Relaxed structures: Fm-3m MgO(100) on R-3m RbYS2(0001)

10 cells of MgO(100) on 6 of RbYS2(0001), with [001] along [1-210]; the film is strained by +0.5% and −3.3% in the plane and +1.1% along its normal. The learned potential PET-MAD placed the film on the substrate, for up to three pairs of terminations. DFT then relaxed up to 6 Å on each side of the interface, with the rest of the substrate held and the rest of the film rigid, and the same atoms of each slab alone.

The interface (90 Mg, 90 O, 18 Rb, 36 S and 18 Y atoms), relaxed in r2SCAN+rVV10:
252
Lattice="-8.095 0 0 -2.0237 -10.5157 0 0 0 56" pbc="T T F"
Rb -8.121 -7.026 6.505
Rb -2.05 -3.521 6.505
Rb -4.074 -0.015 6.505
S -6.083 -8.184 8.553
S -2.021 -8.174 8.577
S -8.107 -4.678 8.553
S -4.044 -4.669 8.577
S -6.068 -1.164 8.577
S -2.036 -1.173 8.553
Y -4.035 -9.341 10.01
Y -6.059 -5.836 10.01
Y -8.083 -2.33 10.01
Y -8.118 -9.359 10.054
Y -2.047 -5.854 10.054
Y -4.071 -2.348 10.054
S -6.06 -10.506 11.517
S -8.084 -7.001 11.517
S -4.064 -7.017 11.517
S -6.088 -3.512 11.517
S -2.012 -3.495 11.517
S -0.017 -0.007 11.517
Rb -6.071 -8.179 13.826
Rb -2.024 -8.179 13.826
Rb -8.095 -4.674 13.826
Rb -4.048 -4.674 13.826
Rb -6.071 -1.168 13.826
Rb -2.024 -1.168 13.826
S -8.095 -9.347 16.158
S -4.048 -9.347 16.158
S -6.071 -5.842 16.158
S -2.024 -5.842 16.158
S -8.095 -2.337 16.158
S -4.048 -2.337 16.158
Y -8.095 -7.01 17.634
Y -4.048 -7.01 17.634
Y -6.071 -3.505 17.634
Y -2.024 -3.505 17.634
Y -4.047 0 17.634
Y 0 0 17.634
S -6.071 -8.179 19.111
S -2.024 -8.179 19.111
S -8.095 -4.674 19.111
S -4.048 -4.674 19.111
S -6.071 -1.168 19.111
S -2.024 -1.168 19.111
Rb -8.095 -9.347 21.442
Rb -4.048 -9.347 21.442
Rb -6.071 -5.842 21.442
Rb -2.024 -5.842 21.442
Rb -8.095 -2.337 21.442
Rb -4.048 -2.337 21.442
S -10.095 -10.511 23.778
S -8.101 -7.019 23.775
S -4.025 -7.002 23.78
S -6.047 -3.501 23.781
S -2.031 -3.516 23.779
S -4.052 -0.011 23.776
Y -6.044 -8.17 25.234
Y -8.067 -4.666 25.237
Y -1.995 -1.161 25.236
Y -2.033 -8.192 25.273
Y -4.058 -4.687 25.283
Y -6.078 -1.183 25.276
S -4.041 -9.35 26.719
S -8.079 -9.346 26.742
S -6.07 -5.85 26.726
S -2.006 -5.841 26.749
S -8.086 -2.34 26.72
S -4.026 -2.334 26.754
Rb -6.035 -10.492 28.753
Rb -8.075 -7.016 28.757
Rb -1.969 -3.494 28.761
O -6.958 -8.884 32.518
O -2.91 -8.883 32.548
O -8.978 -6.78 32.515
O -4.935 -6.78 32.55
O -6.961 -4.678 32.541
O -2.908 -4.674 32.526
O -4.934 -2.571 32.544
O -0.892 -2.575 32.524
O -6.958 -0.471 32.549
O -2.915 -0.47 32.518
Mg -8.986 -8.889 32.57
Mg -4.93 -8.877 32.572
Mg -6.952 -6.777 32.586
Mg -2.914 -6.782 32.559
Mg -8.98 -4.676 32.586
Mg -4.937 -4.678 32.557
Mg -6.958 -2.573 32.555
Mg -2.915 -2.573 32.589
Mg -4.94 -0.475 32.587
Mg -0.884 -0.468 32.559
O -8.979 -8.881 34.681
Mg -6.958 -8.882 34.679
O -4.936 -8.884 34.682
Mg -2.91 -8.882 34.674
Mg -8.983 -6.781 34.677
O -6.96 -6.781 34.683
Mg -4.932 -6.777 34.676
O -2.907 -6.778 34.681
O -8.983 -4.677 34.682
Mg -6.956 -4.673 34.677
O -4.933 -4.675 34.682
Mg -2.912 -4.678 34.676
O -6.96 -2.573 34.682
Mg -4.937 -2.575 34.678
O -2.91 -2.572 34.683
Mg -0.885 -2.571 34.676
Mg -6.96 -0.472 34.676
O -4.933 -0.468 34.684
Mg -2.909 -0.468 34.678
O -0.889 -0.471 34.681
Mg -8.981 -8.881 36.803
O -6.957 -8.881 36.802
Mg -4.934 -8.881 36.803
O -2.91 -8.881 36.8
O -8.981 -6.778 36.802
Mg -6.957 -6.778 36.804
O -4.933 -6.778 36.801
Mg -2.909 -6.778 36.803
Mg -8.981 -4.675 36.803
O -6.957 -4.675 36.802
Mg -4.933 -4.675 36.803
O -2.91 -4.675 36.801
Mg -6.958 -2.572 36.803
O -4.934 -2.572 36.802
Mg -2.91 -2.572 36.804
O -0.886 -2.572 36.802
O -6.958 -0.468 36.801
Mg -4.934 -0.468 36.804
O -2.91 -0.469 36.802
Mg -0.886 -0.468 36.803
O -8.981 -8.879 38.924
Mg -6.957 -8.879 38.924
O -4.934 -8.879 38.924
Mg -2.91 -8.879 38.924
Mg -8.981 -6.776 38.924
O -6.957 -6.776 38.924
Mg -4.934 -6.776 38.924
O -2.91 -6.776 38.924
O -8.981 -4.673 38.924
Mg -6.957 -4.673 38.924
O -4.934 -4.673 38.924
Mg -2.91 -4.673 38.924
O -6.957 -2.57 38.924
Mg -4.934 -2.57 38.924
O -2.91 -2.57 38.924
Mg -0.886 -2.57 38.924
Mg -6.957 -0.467 38.924
O -4.934 -0.467 38.924
Mg -2.91 -0.467 38.924
O -0.886 -0.467 38.924
Mg -8.981 -8.879 41.039
O -6.957 -8.879 41.039
Mg -4.934 -8.879 41.039
O -2.91 -8.879 41.039
O -8.981 -6.776 41.039
Mg -6.957 -6.776 41.039
O -4.934 -6.776 41.039
Mg -2.91 -6.776 41.039
Mg -8.981 -4.673 41.039
O -6.957 -4.673 41.039
Mg -4.934 -4.673 41.039
O -2.91 -4.673 41.039
Mg -6.957 -2.57 41.039
O -4.934 -2.57 41.039
Mg -2.91 -2.57 41.039
O -0.886 -2.57 41.039
O -6.957 -0.467 41.039
Mg -4.934 -0.467 41.039
O -2.91 -0.467 41.039
Mg -0.886 -0.467 41.039
O -8.981 -8.879 43.153
Mg -6.957 -8.879 43.153
O -4.934 -8.879 43.153
Mg -2.91 -8.879 43.153
Mg -8.981 -6.776 43.153
O -6.957 -6.776 43.153
Mg -4.934 -6.776 43.153
O -2.91 -6.776 43.153
O -8.981 -4.673 43.153
Mg -6.957 -4.673 43.153
O -4.934 -4.673 43.153
Mg -2.91 -4.673 43.153
O -6.957 -2.57 43.153
Mg -4.934 -2.57 43.153
O -2.91 -2.57 43.153
Mg -0.886 -2.57 43.153
Mg -6.957 -0.467 43.153
O -4.934 -0.467 43.153
Mg -2.91 -0.467 43.153
O -0.886 -0.467 43.153
Mg -8.982 -8.881 45.271
O -6.958 -8.881 45.252
Mg -4.934 -8.881 45.271
O -2.911 -8.881 45.252
O -8.982 -6.777 45.252
Mg -6.958 -6.777 45.271
O -4.935 -6.777 45.252
Mg -2.91 -6.777 45.271
Mg -8.982 -4.674 45.271
O -6.958 -4.674 45.252
Mg -4.934 -4.674 45.271
O -2.911 -4.674 45.252
Mg -6.958 -2.571 45.271
O -4.935 -2.571 45.252
Mg -2.91 -2.571 45.271
O -0.887 -2.571 45.252
O -6.958 -0.468 45.252
Mg -4.934 -0.468 45.271
O -2.911 -0.468 45.252
Mg -0.887 -0.468 45.271
O -8.983 -8.882 47.362
Mg -6.959 -8.881 47.381
O -4.936 -8.882 47.362
Mg -2.912 -8.881 47.381
Mg -8.983 -6.778 47.381
O -6.959 -6.779 47.362
Mg -4.935 -6.778 47.381
O -2.912 -6.779 47.362
O -8.983 -4.676 47.362
Mg -6.959 -4.675 47.381
O -4.936 -4.676 47.362
Mg -2.912 -4.675 47.381
O -6.959 -2.572 47.362
Mg -4.935 -2.571 47.381
O -2.912 -2.572 47.362
Mg -0.888 -2.571 47.381
Mg -6.959 -0.468 47.381
O -4.936 -0.469 47.362
Mg -2.912 -0.468 47.381
O -0.888 -0.469 47.362
Mg -8.982 -8.883 49.486
O -6.958 -8.883 49.5
Mg -4.935 -8.883 49.486
O -2.911 -8.883 49.5
O -8.982 -6.779 49.5
Mg -6.959 -6.779 49.486
O -4.935 -6.779 49.5
Mg -2.911 -6.779 49.486
Mg -8.982 -4.676 49.486
O -6.958 -4.676 49.5
Mg -4.935 -4.676 49.486
O -2.911 -4.676 49.5
Mg -6.959 -2.573 49.486
O -4.935 -2.573 49.5
Mg -2.911 -2.573 49.486
O -0.887 -2.573 49.5
O -6.959 -0.47 49.5
Mg -4.935 -0.47 49.486
O -2.911 -0.47 49.5
Mg -0.887 -0.47 49.486

The strained slab of Fm-3m MgO(100) alone (90 Mg and 90 O atoms), relaxed in r2SCAN+rVV10:
180
Lattice="-8.095 0 0 -2.0237 -10.5157 0 0 0 30.24" pbc="T T F"
O -6.954 -8.887 6.624
O -2.906 -8.887 6.624
O -8.977 -6.784 6.624
O -4.93 -6.784 6.624
O -6.954 -4.681 6.624
O -2.906 -4.681 6.624
O -4.93 -2.578 6.624
O -0.882 -2.578 6.624
O -6.954 -0.474 6.624
O -2.906 -0.474 6.624
Mg -8.977 -8.887 6.663
Mg -4.93 -8.887 6.663
Mg -6.954 -6.784 6.663
Mg -2.906 -6.784 6.663
Mg -8.978 -4.681 6.663
Mg -4.93 -4.681 6.663
Mg -6.954 -2.578 6.663
Mg -2.906 -2.578 6.663
Mg -4.93 -0.474 6.663
Mg -0.882 -0.474 6.663
O -8.977 -8.887 8.769
Mg -6.954 -8.887 8.763
O -4.93 -8.887 8.769
Mg -2.906 -8.887 8.763
Mg -8.977 -6.784 8.763
O -6.954 -6.784 8.769
Mg -4.93 -6.784 8.763
O -2.906 -6.784 8.769
O -8.977 -4.681 8.769
Mg -6.954 -4.681 8.763
O -4.93 -4.681 8.769
Mg -2.906 -4.681 8.763
O -6.954 -2.577 8.769
Mg -4.93 -2.577 8.763
O -2.906 -2.577 8.769
Mg -0.882 -2.577 8.763
Mg -6.954 -0.474 8.763
O -4.93 -0.474 8.769
Mg -2.906 -0.474 8.763
O -0.882 -0.474 8.769
Mg -8.977 -8.887 10.887
O -6.954 -8.887 10.886
Mg -4.93 -8.887 10.887
O -2.906 -8.887 10.886
O -8.977 -6.783 10.886
Mg -6.954 -6.783 10.887
O -4.93 -6.783 10.886
Mg -2.906 -6.783 10.887
Mg -8.977 -4.68 10.887
O -6.954 -4.68 10.886
Mg -4.93 -4.68 10.887
O -2.906 -4.68 10.886
Mg -6.954 -2.577 10.887
O -4.93 -2.577 10.886
Mg -2.906 -2.577 10.887
O -0.882 -2.577 10.886
O -6.954 -0.474 10.886
Mg -4.93 -0.474 10.887
O -2.906 -0.474 10.886
Mg -0.882 -0.474 10.887
O -8.977 -8.886 13.006
Mg -6.954 -8.886 13.006
O -4.93 -8.886 13.006
Mg -2.906 -8.886 13.006
Mg -8.977 -6.783 13.006
O -6.954 -6.783 13.006
Mg -4.93 -6.783 13.006
O -2.906 -6.783 13.006
O -8.977 -4.68 13.006
Mg -6.954 -4.68 13.006
O -4.93 -4.68 13.006
Mg -2.906 -4.68 13.006
O -6.954 -2.577 13.006
Mg -4.93 -2.577 13.006
O -2.906 -2.577 13.006
Mg -0.882 -2.577 13.006
Mg -6.954 -0.474 13.006
O -4.93 -0.474 13.006
Mg -2.906 -0.474 13.006
O -0.882 -0.474 13.006
Mg -8.977 -8.886 15.12
O -6.954 -8.886 15.12
Mg -4.93 -8.886 15.12
O -2.906 -8.886 15.12
O -8.977 -6.783 15.12
Mg -6.954 -6.783 15.12
O -4.93 -6.783 15.12
Mg -2.906 -6.783 15.12
Mg -8.977 -4.68 15.12
O -6.954 -4.68 15.12
Mg -4.93 -4.68 15.12
O -2.906 -4.68 15.12
Mg -6.954 -2.577 15.12
O -4.93 -2.577 15.12
Mg -2.906 -2.577 15.12
O -0.882 -2.577 15.12
O -6.954 -0.474 15.12
Mg -4.93 -0.474 15.12
O -2.906 -0.474 15.12
Mg -0.882 -0.474 15.12
O -8.977 -8.886 17.235
Mg -6.954 -8.886 17.235
O -4.93 -8.886 17.235
Mg -2.906 -8.886 17.235
Mg -8.977 -6.783 17.235
O -6.954 -6.783 17.235
Mg -4.93 -6.783 17.235
O -2.906 -6.783 17.235
O -8.977 -4.68 17.235
Mg -6.954 -4.68 17.235
O -4.93 -4.68 17.235
Mg -2.906 -4.68 17.235
O -6.954 -2.577 17.235
Mg -4.93 -2.577 17.235
O -2.906 -2.577 17.235
Mg -0.882 -2.577 17.235
Mg -6.954 -0.474 17.235
O -4.93 -0.474 17.235
Mg -2.906 -0.474 17.235
O -0.882 -0.474 17.235
O -6.955 -8.888 19.333
O -2.907 -8.888 19.333
O -8.978 -6.784 19.333
O -4.931 -6.784 19.333
O -6.955 -4.681 19.333
O -2.907 -4.681 19.333
O -4.931 -2.578 19.333
O -0.883 -2.578 19.333
O -6.955 -0.475 19.333
O -2.907 -0.475 19.333
Mg -8.978 -8.888 19.352
Mg -4.931 -8.888 19.352
Mg -6.954 -6.785 19.352
Mg -2.907 -6.785 19.352
Mg -8.978 -4.681 19.352
Mg -4.931 -4.681 19.352
Mg -6.954 -2.578 19.352
Mg -2.907 -2.578 19.352
Mg -4.931 -0.475 19.352
Mg -0.883 -0.475 19.352
O -8.979 -8.889 21.443
O -4.932 -8.889 21.443
O -6.956 -6.786 21.443
O -2.908 -6.786 21.443
O -8.979 -4.683 21.443
O -4.932 -4.683 21.443
O -6.956 -2.579 21.443
O -2.908 -2.579 21.443
O -4.932 -0.476 21.443
O -0.884 -0.476 21.443
Mg -6.955 -8.888 21.462
Mg -2.908 -8.888 21.462
Mg -8.979 -6.785 21.462
Mg -4.931 -6.785 21.462
Mg -6.955 -4.682 21.462
Mg -2.908 -4.682 21.462
Mg -4.931 -2.578 21.462
Mg -0.884 -2.578 21.462
Mg -6.955 -0.475 21.462
Mg -2.908 -0.475 21.462
Mg -8.979 -8.89 23.568
O -6.955 -8.89 23.581
Mg -4.931 -8.89 23.568
O -2.907 -8.89 23.581
O -8.979 -6.787 23.581
Mg -6.955 -6.787 23.568
O -4.931 -6.787 23.581
Mg -2.907 -6.787 23.568
Mg -8.979 -4.683 23.568
O -6.955 -4.683 23.581
Mg -4.931 -4.683 23.568
O -2.907 -4.683 23.581
Mg -6.955 -2.58 23.568
O -4.931 -2.58 23.581
Mg -2.907 -2.58 23.568
O -0.883 -2.58 23.581
O -6.955 -0.477 23.581
Mg -4.931 -0.477 23.568
O -2.907 -0.477 23.581
Mg -0.884 -0.477 23.568
